Relaxed surfaces of PtPb2Se2 (P1)

Miller indices refer to the conventional cell with roughly a = 6.5 Å, b = 12.6 Å, c = 6.4 Å, alpha = 94.4°, beta = 90.0°, gamma = 94.4°. A slab's termination, or an adsorbate's site, needn't be the most stable one. Unless it was free, the lattice is the bulk crystal's, which may come from another functional.

A (010) slab (8 Pb, 4 Pt and 8 Se atoms), relaxed in r2SCAN:
20
Lattice="6.4705 0 0 0.0017 6.4817 0 0 0 24.2131" pbc="T T F"
Pb 2.845 0.149 7.237
Pb 6.083 3.613 7.238
Se 3.348 3.985 7.935
Se 0.112 6.26 7.935
Se 3.607 1.071 9.803
Se 0.372 2.689 9.804
Pt 5.965 0.346 10.425
Pt 2.731 3.413 10.425
Pb 5.145 4.355 11.259
Pb 1.91 5.887 11.258
Pb 5.145 1.112 12.96
Pb 1.911 2.644 12.958
Pt 2.732 0.17 13.792
Pt 5.968 3.585 13.791
Se 3.609 4.308 14.414
Se 0.375 5.927 14.412
Se 3.349 0.737 16.283
Se 0.116 3.014 16.281
Pb 6.085 0.368 16.978
Pb 2.85 3.383 16.98
